Relaxed surfaces of SrCaNd2Co4 (Pm)

Miller indices refer to the conventional cell with roughly a = 6.9 Å, b = 4.0 Å, c = 7.9 Å, beta = 106.9°. A slab's termination, or an adsorbate's site, needn't be the most stable one. Unless it was free, the lattice is the bulk crystal's, which may come from another functional.

A (001) slab (2 Ca, 8 Co, 4 Nd and 2 Sr atoms, net moment 0.2 μB), relaxed in r2SCAN with the first 4 atoms held:
16
Lattice="3.983 0 0 0 6.897 0 0 0 27.1887" pbc="T T F"
Nd 0 0.01 11.824
Nd 1.992 3.438 11.791
Sr 0 4.594 15.365
Ca 1.992 1.154 15.528
Sr 0 6.894 7.771
Ca 1.992 3.451 8.013
Co 1.992 1.146 9.937
Co 0 2.296 9.915
Co 0 4.602 9.931
Co 1.992 5.75 9.933
Co 0 0.003 17.57
Co 0 2.294 17.584
Co 1.992 3.444 17.593
Co 1.992 5.752 17.601
Nd 1.992 1.151 19.376
Nd 0 4.599 19.379
